Relaxed structures from a DFT study of an adlayer of C2H5 on Al-terminated γ-TiAl(110)

They can include metastable forms and reference structures, such as a clean host or a free molecule. Learned potentials proposed many of the starting structures, and made any amorphous part.

A slab (Al48C14H35Ti36), relaxed in rev-vdW-DF2 with the first 48 atoms held:
133
Lattice="12.1905 0 0 -4.0635 11.2331 0 0 0 27.5" pbc="T T F"
Al 0 1.404 6
Al 4.064 1.404 6
Al 8.127 1.404 6
Al 0 4.212 6
Al 4.064 4.212 6
Al 8.127 4.212 6
Al 0 7.021 6
Al 4.064 7.021 6
Al 8.127 7.021 6
Al 0 9.829 6
Al 4.064 9.829 6
Al 8.127 9.829 6
Ti 2.032 0 7.404
Ti 6.095 0 7.404
Ti 10.159 0 7.404
Ti 2.032 2.808 7.404
Ti 6.095 2.808 7.404
Ti 10.159 2.808 7.404
Ti -2.032 5.617 7.404
Ti 2.032 5.617 7.404
Ti 6.095 5.617 7.404
Ti -2.032 8.425 7.404
Ti 2.032 8.425 7.404
Ti 6.095 8.425 7.404
Al 0 1.404 8.808
Al 4.064 1.404 8.808
Al 8.127 1.404 8.808
Al 0 4.212 8.808
Al 4.064 4.212 8.808
Al 8.127 4.212 8.808
Al 0 7.021 8.808
Al 4.064 7.021 8.808
Al 8.127 7.021 8.808
Al 0 9.829 8.808
Al 4.064 9.829 8.808
Al 8.127 9.829 8.808
Ti 2.032 0 10.212
Ti 6.095 0 10.212
Ti 10.159 0 10.212
Ti 2.032 2.808 10.212
Ti 6.095 2.808 10.212
Ti 10.159 2.808 10.212
Ti -2.032 5.617 10.212
Ti 2.032 5.617 10.212
Ti 6.095 5.617 10.212
Ti -2.032 8.425 10.212
Ti 2.032 8.425 10.212
Ti 6.095 8.425 10.212
Al 4.061 1.39 11.581
Al 8.124 1.417 11.622
Al 4.078 4.214 11.604
Al 8.125 4.204 11.619
Al -0.007 6.987 11.615
Al 4.08 7.038 11.585
Al -0.003 9.794 11.627
Al 8.128 9.833 11.605
Al 4.068 9.854 11.642
Al 0.003 1.419 11.682
Al -0.013 4.219 11.695
Al 8.126 7.019 11.656
Ti 2.086 2.805 12.999
Ti 6.027 2.791 13.011
Ti 2.124 5.625 12.994
Ti 6.08 5.645 13.007
Ti 2.049 8.398 13.002
Ti 6.082 8.466 13.003
Ti -1.983 11.196 12.979
Ti 2.005 11.228 12.998
Ti 10.158 0.066 13.074
Ti 10.127 2.818 13.146
Ti -2.026 8.35 13.051
Ti 10.07 5.585 13.152
Al 4.032 1.386 14.282
Al 8.023 1.389 14.306
Al 7.906 4.182 14.343
Al 0.074 6.97 14.274
Al 4.107 7.027 14.286
Al 8.136 9.838 14.269
Al 0.226 1.391 14.64
Al 4.055 4.214 14.696
Al 7.947 7.068 14.673
Al 0.163 9.784 14.696
Al 3.803 9.836 14.73
H 10.619 3.304 15.039
Al 0.989 4.304 15.021
C 9.861 4.165 15.114
H -1.716 5.127 15.127
C 0.446 1.106 16.643
C 9.32 4.006 16.568
H 1.064 0.189 16.675
C 4.151 4.102 16.72
H 8.37 4.537 16.743
C 8.096 7.195 16.694
C 3.967 9.711 16.736
C 0.014 9.85 16.708
H 9.147 2.942 16.785
H 6.023 2.98 16.902
H 8.749 9.271 16.919
H 3.477 0.707 16.994
H 1.1 1.902 17.038
H 3.49 3.27 17.026
C 0.574 4.522 16.97
H -0.681 6.336 16.997
H 9.074 6.778 16.99
H 4.862 7.721 16.971
H 6.985 9.064 16.99
H -0.967 9.418 16.979
H 4.87 10.269 17.037
H 10.672 0.241 17.065
H 5.231 0.441 17.101
H 6.205 4.737 17.057
H 3.702 5.021 17.14
H 7.324 6.535 17.129
H 3.086 7.729 17.063
H 0.776 9.153 17.1
H 3.108 10.278 17.14
H 1.048 6.649 17.212
H -0.207 3.809 17.275
C 5.546 3.89 17.305
H 10.028 4.406 17.309
C 3.992 8.3 17.331
C 7.944 8.602 17.274
C 0.187 11.231 17.344
C 11.396 0.938 17.516
H 1.493 4.17 17.471
C 0.243 5.937 17.455
H 10.869 1.893 17.66
H 5.532 3.798 18.405
H 4.053 8.306 18.434
H 7.995 8.612 18.377
H 0.107 11.203 18.445
H 11.643 0.552 18.52
H 0.097 5.979 18.548

A slab (Al48C16H40Ti36), relaxed in rev-vdW-DF2 with the first 48 atoms held:
140
Lattice="12.1905 0 0 -4.0635 11.2331 0 0 0 27.5" pbc="T T F"
Al 0 1.404 6
Al 4.064 1.404 6
Al 8.127 1.404 6
Al 0 4.212 6
Al 4.064 4.212 6
Al 8.127 4.212 6
Al 0 7.021 6
Al 4.064 7.021 6
Al 8.127 7.021 6
Al 0 9.829 6
Al 4.064 9.829 6
Al 8.127 9.829 6
Ti 2.032 0 7.404
Ti 6.095 0 7.404
Ti 10.159 0 7.404
Ti 2.032 2.808 7.404
Ti 6.095 2.808 7.404
Ti 10.159 2.808 7.404
Ti -2.032 5.617 7.404
Ti 2.032 5.617 7.404
Ti 6.095 5.617 7.404
Ti -2.032 8.425 7.404
Ti 2.032 8.425 7.404
Ti 6.095 8.425 7.404
Al 0 1.404 8.808
Al 4.064 1.404 8.808
Al 8.127 1.404 8.808
Al 0 4.212 8.808
Al 4.064 4.212 8.808
Al 8.127 4.212 8.808
Al 0 7.021 8.808
Al 4.064 7.021 8.808
Al 8.127 7.021 8.808
Al 0 9.829 8.808
Al 4.064 9.829 8.808
Al 8.127 9.829 8.808
Ti 2.032 0 10.212
Ti 6.095 0 10.212
Ti 10.159 0 10.212
Ti 2.032 2.808 10.212
Ti 6.095 2.808 10.212
Ti 10.159 2.808 10.212
Ti -2.032 5.617 10.212
Ti 2.032 5.617 10.212
Ti 6.095 5.617 10.212
Ti -2.032 8.425 10.212
Ti 2.032 8.425 10.212
Ti 6.095 8.425 10.212
Al 0.001 1.405 11.624
Al 8.108 1.395 11.579
Al 4.065 4.211 11.631
Al 8.144 4.222 11.579
Al 0.004 7.025 11.605
Al 8.141 7.065 11.594
Al -0.002 9.829 11.61
Al 4.047 9.783 11.594
Al 4.074 1.412 11.678
Al -0.006 4.206 11.671
Al 4.044 6.981 11.689
Al 8.143 9.866 11.685
Ti 10.068 0.034 12.946
Ti 6.189 2.799 13.011
Ti 10.073 2.818 12.99
Ti 6.192 5.578 12.965
Ti 10.125 5.656 12.996
Ti 6.092 8.418 12.971
Ti 2.076 11.197 13.014
Ti 2.089 0.041 13.126
Ti 2.031 2.811 13.109
Ti 1.966 5.578 13.128
Ti 2.014 8.355 13.11
Ti -2.017 8.5 13.104
Al -0.152 1.389 14.271
Al 4.213 4.227 14.286
Al -0.13 6.99 14.289
Al 8.054 7.081 14.281
Al 4.143 9.767 14.277
Al 0.117 9.864 14.295
Al 7.983 1.337 14.705
Al 4.445 1.457 14.739
Al -0.359 4.163 14.711
Al 8.292 4.28 14.696
H -2.607 9.049 14.945
H 2.587 7.806 14.971
Al 7.038 9.869 15.012
H 2.396 6.002 15.091
C 1.803 6.978 15.079
Al 5.194 6.991 15.059
C -1.826 9.881 15.076
H -2.421 10.859 15.067
C 1.281 7.175 16.535
C -1.381 9.69 16.558
C 8.059 1.137 16.719
C -0.182 3.993 16.723
C 8.406 4.507 16.705
H 0.206 6.943 16.666
H -0.327 9.963 16.748
C 4.254 1.5 16.755
H 1.563 2.678 16.757
H 9.888 6.115 16.79
H 8.216 6.694 16.838
H 1.422 8.223 16.839
H -1.502 8.635 16.846
H 4.39 10.212 16.864
H 3.219 1.233 17.027
H 9.065 1.46 17.037
H -0.929 3.216 16.973
H 4.004 3.663 17.008
H 3.829 6.099 17.011
C 4.576 6.911 16.972
C 7.41 9.944 16.978
H 2.677 10.642 17.006
H 0.501 0.541 17.115
H 9.081 3.728 17.093
H 7.412 4.286 17.129
H 1.942 4.365 17.073
H 4.9 0.703 17.165
H 7.357 1.863 17.159
H 5.675 3.113 17.175
H -0.536 4.908 17.224
C 8.885 5.878 17.181
H 1.812 6.53 17.25
H 4.02 7.842 17.182
H 8.19 9.203 17.227
H -1.977 10.31 17.242
C 1.187 3.585 17.258
C 3.695 10.975 17.269
H 10.978 0.789 17.449
C 4.632 2.839 17.392
H 6.487 9.551 17.442
C 11.807 0.078 17.584
H 6.111 5.697 17.959
C 5.606 6.665 18.083
H 6.384 7.441 18.113
H 1.179 3.388 18.345
H 8.921 5.96 18.283
H 3.79 10.919 18.368
H 4.511 2.836 18.49
H 12.012 0.019 18.667
H 5.122 6.653 19.074

A slab (Al48C16H40Ti36), relaxed in rev-vdW-DF2 with the first 48 atoms held:
140
Lattice="12.1905 0 0 -4.0635 11.2331 0 0 0 27.5" pbc="T T F"
Al 0 1.404 6
Al 4.064 1.404 6
Al 8.127 1.404 6
Al 0 4.212 6
Al 4.064 4.212 6
Al 8.127 4.212 6
Al 0 7.021 6
Al 4.064 7.021 6
Al 8.127 7.021 6
Al 0 9.829 6
Al 4.064 9.829 6
Al 8.127 9.829 6
Ti 2.032 0 7.404
Ti 6.095 0 7.404
Ti 10.159 0 7.404
Ti 2.032 2.808 7.404
Ti 6.095 2.808 7.404
Ti 10.159 2.808 7.404
Ti -2.032 5.617 7.404
Ti 2.032 5.617 7.404
Ti 6.095 5.617 7.404
Ti -2.032 8.425 7.404
Ti 2.032 8.425 7.404
Ti 6.095 8.425 7.404
Al 0 1.404 8.808
Al 4.064 1.404 8.808
Al 8.127 1.404 8.808
Al 0 4.212 8.808
Al 4.064 4.212 8.808
Al 8.127 4.212 8.808
Al 0 7.021 8.808
Al 4.064 7.021 8.808
Al 8.127 7.021 8.808
Al 0 9.829 8.808
Al 4.064 9.829 8.808
Al 8.127 9.829 8.808
Ti 2.032 0 10.212
Ti 6.095 0 10.212
Ti 10.159 0 10.212
Ti 2.032 2.808 10.212
Ti 6.095 2.808 10.212
Ti 10.159 2.808 10.212
Ti -2.032 5.617 10.212
Ti 2.032 5.617 10.212
Ti 6.095 5.617 10.212
Ti -2.032 8.425 10.212
Ti 2.032 8.425 10.212
Ti 6.095 8.425 10.212
Al 4.086 1.408 11.594
Al 8.114 1.367 11.598
Al -0.015 4.187 11.604
Al 8.124 4.183 11.614
Al -0.013 6.984 11.598
Al 8.15 7.025 11.594
Al -0.003 9.8 11.614
Al 4.048 9.803 11.604
Al -0.005 1.422 11.7
Al 4.095 4.263 11.67
Al 4.058 7.039 11.7
Al 8.159 9.879 11.67
Ti 2.095 2.867 12.947
Ti 6.159 8.484 12.947
Ti 2.106 0.025 13.035
Ti 6.131 2.791 13.015
Ti 10.098 5.513 13.024
Ti 6.17 5.641 13.035
Ti -1.996 8.408 13.014
Ti 1.97 11.13 13.024
Ti 10.104 0.004 13.073
Ti 10.033 2.737 13.109
Ti 1.977 5.621 13.073
Ti 1.906 8.355 13.109
Al 7.938 1.295 14.312
Al 4.105 1.435 14.278
Al -0.009 4.11 14.26
Al -0.19 6.912 14.311
Al 8.169 7.051 14.278
Al 4.055 9.726 14.26
Al 4.501 4.227 14.733
Al 7.971 4.215 14.717
Al -0.158 9.832 14.717
Al 8.569 9.843 14.736
H 10.723 0.478 14.974
H 2.596 6.095 14.973
C 9.918 1.277 15.063
Al 1.214 1.485 15.107
H 10.498 2.259 15.093
C 1.791 6.894 15.062
Al 5.278 7.102 15.107
H 2.371 7.877 15.092
C 9.347 1.065 16.499
C 1.222 6.683 16.5
H 8.276 1.332 16.612
H 2.857 3.668 16.628
H 0.15 6.947 16.613
H 6.922 9.286 16.629
C 3.886 4.061 16.659
C 8.29 4.342 16.717
C 7.953 9.677 16.661
C 0.161 9.958 16.717
H 5.969 0.046 16.753
H 9.434 0.005 16.78
H 1.312 5.624 16.782
H 10.038 5.659 16.753
H 10.444 3.952 16.913
H 2.316 9.573 16.912
C 0.763 1.893 17.025
H 7.579 5.12 17.046
C 4.827 7.508 17.025
H -0.552 10.735 17.047
H 4.829 2.122 17.086
H 0.792 2.995 17.107
H 3.817 5.053 17.131
H 8.892 7.735 17.088
H 4.858 8.611 17.109
H 7.885 10.669 17.134
H -0.292 1.62 17.195
H 9.877 1.679 17.244
H 7.954 3.415 17.211
C 9.695 4.71 17.199
H 3.772 7.237 17.194
H 1.75 7.299 17.243
H -0.173 9.03 17.211
C 1.565 10.329 17.2
C 4.778 3.143 17.505
C 8.842 8.757 17.507
H 5.814 3.51 17.552
H -2.312 9.122 17.556
H 2.697 1.526 17.998
H 6.76 7.14 18.001
H 1.561 0.178 18.14
C 1.636 1.274 18.126
H 5.623 5.791 18.139
C 5.698 6.888 18.127
H 9.745 4.821 18.297
H 1.615 10.44 18.298
H 4.416 3.049 18.543
H 8.478 8.663 18.545
H 1.337 1.633 19.125
H 5.397 7.245 19.127

A slab (Al48C16H40Ti36), relaxed in rev-vdW-DF2 with the first 48 atoms held:
140
Lattice="12.1905 0 0 -4.0635 11.2331 0 0 0 27.5" pbc="T T F"
Al 0 1.404 6
Al 4.064 1.404 6
Al 8.127 1.404 6
Al 0 4.212 6
Al 4.064 4.212 6
Al 8.127 4.212 6
Al 0 7.021 6
Al 4.064 7.021 6
Al 8.127 7.021 6
Al 0 9.829 6
Al 4.064 9.829 6
Al 8.127 9.829 6
Ti 2.032 0 7.404
Ti 6.095 0 7.404
Ti 10.159 0 7.404
Ti 2.032 2.808 7.404
Ti 6.095 2.808 7.404
Ti 10.159 2.808 7.404
Ti -2.032 5.617 7.404
Ti 2.032 5.617 7.404
Ti 6.095 5.617 7.404
Ti -2.032 8.425 7.404
Ti 2.032 8.425 7.404
Ti 6.095 8.425 7.404
Al 0 1.404 8.808
Al 4.064 1.404 8.808
Al 8.127 1.404 8.808
Al 0 4.212 8.808
Al 4.064 4.212 8.808
Al 8.127 4.212 8.808
Al 0 7.021 8.808
Al 4.064 7.021 8.808
Al 8.127 7.021 8.808
Al 0 9.829 8.808
Al 4.064 9.829 8.808
Al 8.127 9.829 8.808
Ti 2.032 0 10.212
Ti 6.095 0 10.212
Ti 10.159 0 10.212
Ti 2.032 2.808 10.212
Ti 6.095 2.808 10.212
Ti 10.159 2.808 10.212
Ti -2.032 5.617 10.212
Ti 2.032 5.617 10.212
Ti 6.095 5.617 10.212
Ti -2.032 8.425 10.212
Ti 2.032 8.425 10.212
Ti 6.095 8.425 10.212
Al 0 1.405 11.624
Al 8.107 1.395 11.58
Al 4.065 4.213 11.636
Al 8.144 4.222 11.578
Al 0.003 7.024 11.599
Al 8.143 7.067 11.592
Al -0.001 9.832 11.609
Al 4.046 9.78 11.601
Al 4.075 1.414 11.68
Al -0.007 4.204 11.671
Al 4.041 6.982 11.686
Al 8.143 9.865 11.689
Ti 10.065 0.033 12.948
Ti 6.19 2.803 13.016
Ti 10.066 2.818 12.996
Ti 6.196 5.583 12.957
Ti 10.127 5.654 12.994
Ti 6.091 8.413 12.977
Ti 2.079 11.2 13.019
Ti 2.089 0.045 13.124
Ti 2.033 2.813 13.111
Ti 1.961 5.582 13.124
Ti 2.005 8.358 13.103
Ti -2.007 8.501 13.098
Al -0.153 1.391 14.269
Al 4.217 4.24 14.293
Al -0.13 6.988 14.285
Al 8.073 7.083 14.271
Al 4.146 9.755 14.295
Al 0.119 9.869 14.296
Al 7.987 1.335 14.713
Al 4.448 1.462 14.743
Al -0.358 4.165 14.712
Al 8.296 4.289 14.714
H -2.609 9.052 14.936
H 2.587 7.817 14.974
Al 7.036 9.874 15.018
H 2.425 6.018 15.091
C 1.812 6.979 15.061
Al 5.268 6.98 15.106
C -1.828 9.883 15.071
H -2.424 10.86 15.062
C 1.227 7.162 16.494
H 0.12 7.09 16.555
C -1.388 9.69 16.555
C 8.058 1.128 16.727
C -0.182 4.012 16.724
C 8.383 4.514 16.726
H -0.323 9.916 16.742
C 4.233 1.509 16.757
H 1.526 2.652 16.771
H 9.882 6.106 16.84
H 8.217 6.704 16.875
H 1.489 8.157 16.883
H -1.557 8.646 16.856
H 4.34 10.192 16.873
H 3.191 1.255 17.013
H 9.07 1.429 17.047
H -0.948 3.259 16.988
H 4.029 3.682 16.985
C 7.41 9.999 16.984
H 2.638 10.663 17.013
H 0.558 0.562 17.066
H 9.045 3.726 17.119
H 1.956 4.329 17.051
H 7.383 4.303 17.143
C 5.367 6.802 17.098
H 4.862 0.704 17.178
H 7.372 1.868 17.168
H 5.676 3.088 17.224
H -0.511 4.944 17.214
H 5.832 5.809 17.24
C 8.872 5.878 17.218
H 1.601 6.397 17.184
H -1.954 10.344 17.233
C 1.179 3.577 17.258
H 8.166 9.243 17.261
C 3.664 10.972 17.277
H 11.042 0.873 17.383
C 4.618 2.844 17.4
H 6.157 7.531 17.355
C 11.848 0.142 17.546
H 6.475 9.656 17.462
H 3.661 7.905 17.935
H 3.481 6.137 17.973
C 4.204 6.958 18.076
H 1.175 3.4 18.349
H 8.9 5.948 18.32
H 3.757 10.915 18.377
H 4.452 2.853 18.492
H 12.047 0.113 18.631
H 4.556 6.939 19.122

A slab (Al48C16H40Ti36), relaxed in rev-vdW-DF2 with the first 48 atoms held:
140
Lattice="12.1905 0 0 -4.0635 11.2331 0 0 0 27.5" pbc="T T F"
Al 0 1.404 6
Al 4.064 1.404 6
Al 8.127 1.404 6
Al 0 4.212 6
Al 4.064 4.212 6
Al 8.127 4.212 6
Al 0 7.021 6
Al 4.064 7.021 6
Al 8.127 7.021 6
Al 0 9.829 6
Al 4.064 9.829 6
Al 8.127 9.829 6
Ti 2.032 0 7.404
Ti 6.095 0 7.404
Ti 10.159 0 7.404
Ti 2.032 2.808 7.404
Ti 6.095 2.808 7.404
Ti 10.159 2.808 7.404
Ti -2.032 5.617 7.404
Ti 2.032 5.617 7.404
Ti 6.095 5.617 7.404
Ti -2.032 8.425 7.404
Ti 2.032 8.425 7.404
Ti 6.095 8.425 7.404
Al 0 1.404 8.808
Al 4.064 1.404 8.808
Al 8.127 1.404 8.808
Al 0 4.212 8.808
Al 4.064 4.212 8.808
Al 8.127 4.212 8.808
Al 0 7.021 8.808
Al 4.064 7.021 8.808
Al 8.127 7.021 8.808
Al 0 9.829 8.808
Al 4.064 9.829 8.808
Al 8.127 9.829 8.808
Ti 2.032 0 10.212
Ti 6.095 0 10.212
Ti 10.159 0 10.212
Ti 2.032 2.808 10.212
Ti 6.095 2.808 10.212
Ti 10.159 2.808 10.212
Ti -2.032 5.617 10.212
Ti 2.032 5.617 10.212
Ti 6.095 5.617 10.212
Ti -2.032 8.425 10.212
Ti 2.032 8.425 10.212
Ti 6.095 8.425 10.212
Al 4.082 1.402 11.59
Al 8.118 1.361 11.611
Al -0.014 4.192 11.609
Al 8.12 4.182 11.616
Al -0.009 6.977 11.611
Al 8.145 7.018 11.59
Al -0.007 9.798 11.616
Al 4.049 9.808 11.609
Al -0.005 1.431 11.694
Al 4.097 4.26 11.652
Al 4.059 7.048 11.695
Al 8.161 9.876 11.652
Ti 2.081 0.027 13.022
Ti 6.121 2.772 12.993
Ti 2.109 2.877 12.954
Ti 6.144 5.643 13.022
Ti -2.007 8.388 12.992
Ti 6.173 8.494 12.954
Ti 1.956 11.121 13.05
Ti 10.135 0.003 13.083
Ti 10.033 2.745 13.12
Ti 10.084 5.505 13.05
Ti 2.008 5.619 13.082
Ti 1.906 8.362 13.12
Al 7.948 1.293 14.325
Al 4.086 1.423 14.273
Al -0.003 4.125 14.26
Al -0.178 6.91 14.324
Al 8.149 7.04 14.272
Al 4.061 9.742 14.26
Al 7.89 4.21 14.724
Al -0.237 9.825 14.724
Al 4.55 4.206 14.758
Al 8.61 9.823 14.756
H 10.741 0.477 14.937
H 2.619 6.098 14.934
C 9.938 1.282 15.078
Al 1.199 1.467 15.106
H 10.514 2.27 15.075
C 1.814 6.9 15.076
Al 5.263 7.083 15.106
H 2.387 7.889 15.074
C 9.535 1.069 16.564
C 1.412 6.685 16.562
H 9.187 0.036 16.72
C 8.031 4.345 16.741
H 1.066 5.65 16.717
C 8.325 9.637 16.749
C -0.097 9.957 16.741
C 4.263 4.022 16.751
H 8.733 1.75 16.886
H 3.794 1.876 16.879
H -0.115 2.716 16.913
H 1.599 3.047 16.921
H 9.881 5.508 16.864
H 0.607 7.364 16.884
H 7.858 7.491 16.876
H 3.948 8.332 16.913
H 5.662 8.665 16.921
H 1.751 11.123 16.866
C 0.871 2.213 16.952
H 3.266 4.405 17.031
H 7.35 5.178 17
C 4.934 7.831 16.951
H 7.327 10.018 17.031
H -0.779 10.79 17
H 5.505 2.262 17.125
H 10.112 3.784 17.148
H -2.621 7.878 17.118
H 1.985 9.399 17.147
H 10.393 1.239 17.234
H 7.576 3.456 17.217
H 4.989 4.708 17.215
H 2.269 6.858 17.233
H -0.55 9.068 17.216
H -3.14 10.324 17.213
C 4.482 2.622 17.324
C 9.418 4.621 17.328
C 8.547 8.236 17.32
C 1.29 10.235 17.328
H 1.966 0.916 18.349
C 1.015 1.467 18.283
H 6.031 6.535 18.349
C 5.079 7.086 18.283
H 0.208 0.737 18.437
H 4.321 2.575 18.416
H 9.389 4.792 18.419
H 4.272 6.355 18.438
H 8.389 8.188 18.412
H 1.26 10.404 18.419
H 0.988 2.169 19.133
H 5.052 7.788 19.133

A slab (Al48C18H45Ti36), relaxed in rev-vdW-DF2 with the first 48 atoms held:
147
Lattice="12.1905 0 0 -4.0635 11.2331 0 0 0 27.5" pbc="T T F"
Al 0 1.404 6
Al 4.064 1.404 6
Al 8.127 1.404 6
Al 0 4.212 6
Al 4.064 4.212 6
Al 8.127 4.212 6
Al 0 7.021 6
Al 4.064 7.021 6
Al 8.127 7.021 6
Al 0 9.829 6
Al 4.064 9.829 6
Al 8.127 9.829 6
Ti 2.032 0 7.404
Ti 6.095 0 7.404
Ti 10.159 0 7.404
Ti 2.032 2.808 7.404
Ti 6.095 2.808 7.404
Ti 10.159 2.808 7.404
Ti -2.032 5.617 7.404
Ti 2.032 5.617 7.404
Ti 6.095 5.617 7.404
Ti -2.032 8.425 7.404
Ti 2.032 8.425 7.404
Ti 6.095 8.425 7.404
Al 0 1.404 8.808
Al 4.064 1.404 8.808
Al 8.127 1.404 8.808
Al 0 4.212 8.808
Al 4.064 4.212 8.808
Al 8.127 4.212 8.808
Al 0 7.021 8.808
Al 4.064 7.021 8.808
Al 8.127 7.021 8.808
Al 0 9.829 8.808
Al 4.064 9.829 8.808
Al 8.127 9.829 8.808
Ti 2.032 0 10.212
Ti 6.095 0 10.212
Ti 10.159 0 10.212
Ti 2.032 2.808 10.212
Ti 6.095 2.808 10.212
Ti 10.159 2.808 10.212
Ti -2.032 5.617 10.212
Ti 2.032 5.617 10.212
Ti 6.095 5.617 10.212
Ti -2.032 8.425 10.212
Ti 2.032 8.425 10.212
Ti 6.095 8.425 10.212
Al 0.014 1.414 11.606
Al 4.043 1.387 11.637
Al 8.125 1.41 11.606
Al 0.017 4.238 11.627
Al 4.055 4.204 11.586
Al 0.005 7.031 11.593
Al 4.052 7.047 11.637
Al 0.006 9.818 11.593
Al 8.134 9.788 11.576
Al 8.128 4.212 11.698
Al 8.136 6.995 11.682
Al 4.04 9.86 11.667
Ti 10.201 0.043 12.892
Ti 1.999 2.811 12.982
Ti 6.022 2.75 13.038
Ti 6.037 5.585 12.982
Ti 2.054 5.653 12.995
Ti 6.054 8.435 13.01
Ti -2.062 11.18 12.998
Ti 6.026 0.01 13.113
Ti 10.239 2.855 13.06
Ti -1.948 5.593 13.109
Ti -2.006 8.368 13.077
Ti 2.019 8.488 13.092
Al 8.248 1.375 14.245
Al 8.055 9.793 14.223
Al 4.03 4.2 14.263
Al 0.123 7.012 14.285
Al -0.115 9.85 14.276
Al 8.095 4.117 14.557
Al 4.13 6.988 14.634
Al 0.278 1.318 14.671
Al 3.852 1.437 14.682
Al 0.17 4.252 14.691
H -2.661 7.831 14.9
H 9.749 6.028 15.033
C -1.862 7.015 15.001
H 2.589 9.005 14.956
Al 5.136 9.921 15.02
Al 6.954 7.276 15.131
C 1.822 9.852 15.058
H 2.433 10.818 15.057
C -1.319 7.236 16.437
H 7.124 11.167 16.369
C 11.73 0.888 16.523
C 1.303 9.693 16.518
H 7.155 3.02 16.59
H 1.29 3.34 16.644
C 7.755 3.946 16.551
H -0.255 6.962 16.563
C 3.64 1.451 16.695
H 10.923 1.627 16.66
C 0.427 4.03 16.7
H 3.346 4.65 16.722
C 3.911 6.772 16.656
H -1.41 8.295 16.712
H 0.251 10.004 16.658
H 2.818 2.174 16.844
H 1.37 8.641 16.828
H 7.073 4.741 16.883
H 2.907 7.163 16.896
H 8.764 9.08 16.946
H 3.2 0.48 16.983
H 7.732 0.797 16.956
H -0.414 3.408 17.037
H 5.071 4.959 17.009
C 7.551 7.239 17.043
C 4.62 10.044 16.957
H 8.316 6.455 17.132
H 3.754 9.38 17.086
H 9.605 2.992 17.195
C 4.06 5.352 17.195
H -1.86 6.63 17.178
H 4.618 7.43 17.183
H 1.882 10.304 17.223
H 5.161 2.83 17.436
H 1.36 5.896 17.443
H 5.66 1.143 17.494
C 8.952 3.826 17.489
H 9.584 4.728 17.485
H 5.427 9.542 17.516
C 8.398 0.177 17.583
C 4.798 1.811 17.623
H 6.701 6.87 17.644
C 8.08 8.551 17.633
H 1.171 0.007 17.689
H 9.32 0.756 17.727
C 0.378 0.761 17.795
C 0.723 5.067 17.789
H 7.272 9.259 17.861
H 0.865 1.707 18.066
H -0.2 5.5 18.198
H 3.88 5.284 18.283
H 8.643 3.649 18.535
H 7.91 0.088 18.57
H 1.251 4.601 18.639
H 8.636 8.388 18.572
H 11.943 0.456 18.653
H 4.505 1.761 18.688
